Relaxed structures from a DFT study of interstitial C in Si3N4 (P63/m)

They can include metastable forms, forms that only their symmetry keeps from distorting, and reference structures, such as a clean host or a free molecule. Many lattices were held, and may come from another functional. Learned potentials proposed many of the starting structures, and made any amorphous part.

A supercell with the defect (1 C, 48 N and 36 Si atoms, charge +1, net moment 1 μB), relaxed in r2SCAN:
85
Lattice="3.8027 -6.5865 -5.8122 3.8027 6.5865 -5.8122 7.6055 0 5.8122" pbc="T T T"
N 10.037 -0.197 -9.481
N 6.597 2.163 -9.459
N 6.2 -1.965 -9.429
N 8.614 -2.025 -7.998
Si 5.373 -1.517 -7.969
Si 10.076 -1.107 -8.005
Si 7.401 2.642 -8.005
Si 9.807 1.529 -6.569
Si 7.899 -2.497 -6.501
N 6.246 -1.964 -6.52
N 10.051 -0.183 -6.542
Si 5.188 1.151 -6.518
N 6.594 2.155 -6.54
N 5.144 -4.661 -5.19
Si 3.565 -3.909 -5.115
N 3.809 -2.202 -5.092
N 11.429 -2.172 -5.092
Si 5.391 -1.527 -5.065
Si 13.01 -1.5 -5.09
Si 10.073 -1.106 -5.072
N 12.824 0.212 -5.089
N 8.98 1.957 -5.097
Si 7.399 2.656 -5.091
N 7.606 4.37 -5.08
Si 6.213 5.379 -5.066
N 8.631 -2.045 -5.039
N 5.185 0.218 -5.044
N 4.808 4.334 -5.034
Si 5.998 -5.07 -3.71
N 7.572 -4.372 -3.701
N 10.25 -4.289 -3.719
Si 9.849 1.529 -3.652
Si 7.822 -2.659 -3.633
N 6.223 -1.984 -3.624
N 2.407 -0.263 -3.626
N 10.048 -0.182 -3.616
Si 5.233 1.111 -3.57
Si 12.8 1.149 -3.63
N 6.577 2.185 -3.615
N 11.432 2.192 -3.647
Si 3.982 3.992 -3.57
N 10.043 4.605 -3.626
N 3.683 2.174 -3.219
N 5.175 -4.644 -2.228
Si 11.017 -3.882 -2.225
N 3.814 -2.228 -2.176
N 8.621 -2.164 -2.177
N 11.395 -2.199 -2.171
Si 5.401 -1.56 -2.162
Si 2.417 -1.238 -2.179
Si 10.023 -1.138 -2.178
N 12.811 0.207 -2.162
N 9.044 1.997 -2.204
Si 7.469 2.692 -2.194
N 12.426 4.349 -2.172
N 7.628 4.408 -2.186
Si 9.222 5.09 -2.183
N 5.275 0.177 -2.134
C 3.349 2.034 -1.733
Si 1.887 1.329 -0.91
N 7.584 -4.383 -0.751
N 4.263 2.374 -0.782
Si 8.949 -5.427 -0.73
N 10.292 -4.347 -0.724
Si 7.821 -2.679 -0.725
N 6.229 -1.997 -0.713
N 2.296 -0.319 -0.72
N 9.991 -0.207 -0.718
Si 5.433 1.115 -0.691
Si 9.819 1.51 -0.729
N 6.809 2.101 -0.732
Si 11.612 3.895 -0.708
N 10.052 4.636 -0.723
N 11.408 2.182 -0.636
N 8.621 -2.178 0.727
Si 5.399 -1.546 0.737
Si 10.027 -1.18 0.716
N 5.257 0.184 0.732
N 9.006 1.98 0.736
Si 7.426 2.713 0.732
Si 5.141 1.17 2.149
Si 7.819 -2.688 2.177
Si 9.635 1.4 2.189
N 8.569 1.688 3.505
N 5.214 0.229 3.613

A supercell with the defect (1 C, 48 N and 36 Si atoms, charge +1, net moment 1 μB), relaxed in HSE06:
85
Lattice="3.8027 -6.5865 -5.8122 3.8027 6.5865 -5.8122 7.6055 0 5.8122" pbc="T T T"
N 10.037 -0.196 -9.482
N 6.596 2.163 -9.46
N 6.201 -1.964 -9.429
N 8.616 -2.023 -7.999
Si 5.373 -1.516 -7.969
Si 10.078 -1.105 -8.006
Si 7.4 2.643 -8.006
Si 9.806 1.53 -6.568
Si 7.901 -2.5 -6.503
N 6.247 -1.962 -6.522
N 10.049 -0.183 -6.542
Si 5.186 1.152 -6.517
N 6.593 2.156 -6.54
N 5.145 -4.661 -5.191
Si 3.565 -3.909 -5.116
N 3.81 -2.202 -5.093
N 11.428 -2.173 -5.091
Si 5.392 -1.527 -5.066
Si 13.009 -1.501 -5.091
Si 10.074 -1.106 -5.073
N 12.821 0.211 -5.088
N 8.979 1.959 -5.096
Si 7.397 2.657 -5.09
N 7.605 4.37 -5.08
Si 6.213 5.38 -5.066
N 8.635 -2.051 -5.04
N 5.184 0.218 -5.042
N 4.807 4.336 -5.032
Si 5.997 -5.068 -3.711
N 7.572 -4.373 -3.703
N 10.251 -4.294 -3.717
Si 9.849 1.531 -3.652
Si 7.825 -2.662 -3.633
N 6.226 -1.984 -3.626
N 2.405 -0.263 -3.627
N 10.046 -0.182 -3.618
Si 5.231 1.11 -3.568
Si 12.799 1.149 -3.63
N 6.576 2.185 -3.615
N 11.431 2.192 -3.646
Si 3.983 3.994 -3.568
N 10.043 4.605 -3.627
N 3.68 2.173 -3.208
N 5.174 -4.643 -2.227
Si 11.015 -3.882 -2.224
N 3.814 -2.228 -2.176
N 8.624 -2.167 -2.177
N 11.394 -2.199 -2.171
Si 5.402 -1.561 -2.164
Si 2.417 -1.236 -2.178
Si 10.024 -1.138 -2.179
N 12.809 0.208 -2.16
N 9.043 1.997 -2.203
Si 7.468 2.692 -2.193
N 7.627 4.408 -2.186
N 12.425 4.35 -2.17
Si 9.221 5.088 -2.183
N 5.273 0.175 -2.134
C 3.354 2.037 -1.746
Si 1.892 1.332 -0.913
N 7.583 -4.383 -0.751
N 4.267 2.372 -0.794
Si 8.947 -5.429 -0.729
N 10.292 -4.349 -0.724
Si 7.823 -2.68 -0.724
N 6.23 -1.996 -0.715
N 2.296 -0.318 -0.72
N 9.992 -0.207 -0.719
Si 5.433 1.115 -0.691
Si 9.818 1.511 -0.728
N 6.813 2.097 -0.73
Si 11.612 3.895 -0.707
N 10.05 4.634 -0.723
N 11.407 2.182 -0.632
N 8.623 -2.179 0.728
Si 5.398 -1.547 0.736
Si 10.029 -1.18 0.715
N 5.255 0.183 0.732
N 9.007 1.981 0.738
Si 7.426 2.712 0.733
Si 5.139 1.167 2.15
Si 7.82 -2.687 2.178
Si 9.633 1.401 2.191
N 8.572 1.694 3.506
N 5.211 0.227 3.615

A supercell with the defect (1 C, 48 N and 36 Si atoms, charge +1, net moment 1 μB), relaxed in PBEsol:
85
Lattice="3.8027 -6.5865 -5.8122 3.8027 6.5865 -5.8122 7.6055 0 5.8122" pbc="T T T"
N 10.043 -0.183 -9.479
N 6.585 2.16 -9.46
N 6.208 -1.98 -9.43
N 8.627 -2.027 -7.997
Si 5.38 -1.533 -7.969
Si 10.086 -1.095 -8.004
Si 7.384 2.645 -8.005
Si 9.799 1.545 -6.57
Si 7.908 -2.505 -6.501
N 6.253 -1.975 -6.52
N 10.055 -0.169 -6.542
Si 5.177 1.139 -6.519
N 6.58 2.152 -6.541
N 5.137 -4.647 -5.192
Si 3.55 -3.906 -5.115
N 3.81 -2.202 -5.091
N 11.427 -2.174 -5.093
Si 5.398 -1.54 -5.064
Si 13.016 -1.518 -5.09
Si 10.082 -1.094 -5.073
N 12.82 0.197 -5.088
N 8.97 1.967 -5.097
Si 7.381 2.658 -5.09
N 7.607 4.369 -5.079
Si 6.225 5.394 -5.065
N 8.642 -2.042 -5.04
N 5.181 0.204 -5.046
N 4.824 4.339 -5.036
Si 5.988 -5.054 -3.712
N 7.569 -4.374 -3.7
N 10.224 -4.283 -3.722
Si 9.845 1.546 -3.654
Si 7.841 -2.666 -3.632
N 6.236 -1.995 -3.624
N 2.424 -0.246 -3.626
N 10.054 -0.168 -3.617
Si 5.217 1.1 -3.573
Si 12.792 1.136 -3.63
N 6.559 2.184 -3.616
N 11.435 2.194 -3.646
Si 4 3.988 -3.572
N 10.052 4.591 -3.625
N 3.686 2.179 -3.214
N 5.164 -4.634 -2.229
Si 10.991 -3.877 -2.225
N 3.815 -2.228 -2.174
N 8.639 -2.163 -2.177
N 11.396 -2.2 -2.171
Si 5.409 -1.575 -2.163
Si 2.431 -1.218 -2.177
Si 10.035 -1.125 -2.178
N 12.807 0.193 -2.162
N 9.037 2.011 -2.205
Si 7.452 2.692 -2.196
N 7.627 4.407 -2.185
Si 9.227 5.073 -2.182
N 5.261 0.163 -2.136
C 3.346 2.047 -1.758
Si 1.888 1.353 -0.916
N 7.582 -4.383 -0.75
N 4.248 2.358 -0.78
Si 8.937 -5.442 -0.728
N 10.272 -4.345 -0.721
Si 7.841 -2.681 -0.723
N 6.241 -2.006 -0.713
N 2.311 -0.297 -0.717
N 9.998 -0.192 -0.719
Si 5.422 1.097 -0.689
Si 9.811 1.528 -0.729
N 6.801 2.088 -0.733
Si 11.63 3.895 -0.708
N 10.061 4.624 -0.722
N 11.408 2.184 -0.629
N 8.636 -2.17 0.729
Si 5.406 -1.565 0.738
Si 10.041 -1.164 0.716
N 5.253 0.166 0.736
N 8.999 1.994 0.737
Si 7.41 2.713 0.733
Si 7.838 -2.687 2.178
Si 5.127 1.153 2.151
Si 9.63 1.417 2.195
N 8.544 1.685 3.503
N 8.639 -2.23 3.642
N 5.211 0.214 3.615

A supercell with the defect (1 C, 48 N and 36 Si atoms, charge +1, net moment 1 μB), relaxed in RPBE:
85
Lattice="3.8027 -6.5865 -5.8122 3.8027 6.5865 -5.8122 7.6055 0 5.8122" pbc="T T T"
N 10.042 -0.185 -9.48
N 6.589 2.157 -9.459
N 6.208 -1.976 -9.431
N 8.622 -2.019 -7.997
Si 5.381 -1.529 -7.969
Si 10.085 -1.096 -8.004
Si 7.387 2.642 -8.005
Si 9.799 1.542 -6.57
Si 7.905 -2.499 -6.501
N 6.251 -1.97 -6.52
N 10.055 -0.171 -6.542
Si 5.18 1.14 -6.519
N 6.585 2.148 -6.54
N 5.135 -4.653 -5.192
Si 3.552 -3.907 -5.115
N 3.811 -2.202 -5.091
N 11.427 -2.174 -5.096
Si 5.397 -1.536 -5.064
Si 13.016 -1.514 -5.092
Si 10.081 -1.094 -5.073
N 12.826 0.2 -5.089
N 8.969 1.959 -5.097
Si 7.384 2.655 -5.09
N 7.608 4.367 -5.078
Si 6.224 5.391 -5.065
N 8.635 -2.032 -5.039
N 5.183 0.207 -5.045
N 4.822 4.341 -5.036
Si 5.988 -5.057 -3.712
N 7.568 -4.372 -3.702
N 10.225 -4.28 -3.724
Si 9.847 1.542 -3.654
Si 7.838 -2.662 -3.633
N 6.234 -1.991 -3.624
N 2.425 -0.251 -3.627
N 10.055 -0.171 -3.616
Si 5.219 1.102 -3.572
Si 12.795 1.137 -3.63
N 6.562 2.182 -3.616
N 11.435 2.194 -3.647
Si 3.997 3.991 -3.572
N 10.053 4.598 -3.625
N 3.686 2.179 -3.223
N 5.163 -4.642 -2.229
Si 10.995 -3.882 -2.226
N 3.816 -2.23 -2.173
N 8.634 -2.157 -2.177
N 11.399 -2.204 -2.171
Si 5.409 -1.572 -2.163
Si 2.43 -1.222 -2.177
Si 10.035 -1.128 -2.178
N 12.811 0.195 -2.162
N 9.038 2.007 -2.205
Si 7.455 2.69 -2.196
N 7.627 4.406 -2.185
Si 9.228 5.077 -2.182
N 5.266 0.164 -2.136
C 3.339 2.054 -1.747
Si 1.881 1.345 -0.915
N 7.582 -4.382 -0.751
N 4.248 2.363 -0.77
Si 8.939 -5.44 -0.729
N 10.273 -4.343 -0.721
Si 7.838 -2.678 -0.724
N 6.24 -2.002 -0.713
N 2.313 -0.301 -0.717
N 9.995 -0.195 -0.719
Si 5.423 1.099 -0.69
Si 9.813 1.524 -0.728
N 6.806 2.082 -0.734
Si 11.628 3.896 -0.708
N 10.062 4.63 -0.723
N 11.409 2.184 -0.628
N 8.632 -2.166 0.729
Si 5.406 -1.561 0.738
Si 10.039 -1.167 0.715
N 5.255 0.169 0.735
N 9 1.99 0.739
Si 7.413 2.711 0.732
Si 5.128 1.157 2.15
Si 7.836 -2.685 2.178
Si 9.628 1.41 2.195
N 8.534 1.66 3.502
N 8.637 -2.229 3.642
N 5.216 0.218 3.614
